Relaxed crystal structures

Cu2CdGeS4 (I-4), relaxed in HSE06:
{"group": "I-4", "cell": {"a": 5.438, "c": 10.93}, "sites": [["Cu", "2a", 0, 0, 0], ["Cu", "2c", 0, 0.5, 0.25], ["Cd", "2d", 0, 0.5, 0.75], ["Ge", "2b", 0, 0, 0.5], ["S", "8g", 0.243, 0.2758, 0.1155]]}

Cu2InAlS4 (I-42m), relaxed in HSE06:
{"group": "I-42m", "cell": {"a": 5.428, "c": 10.856}, "sites": [["In", "2a", 0, 0, 0], ["Al", "2b", 0, 0, 0.5], ["Cu", "4d", 0, 0.5, 0.25], ["S", "8i", 0.267, 0.267, 0.1286]]}
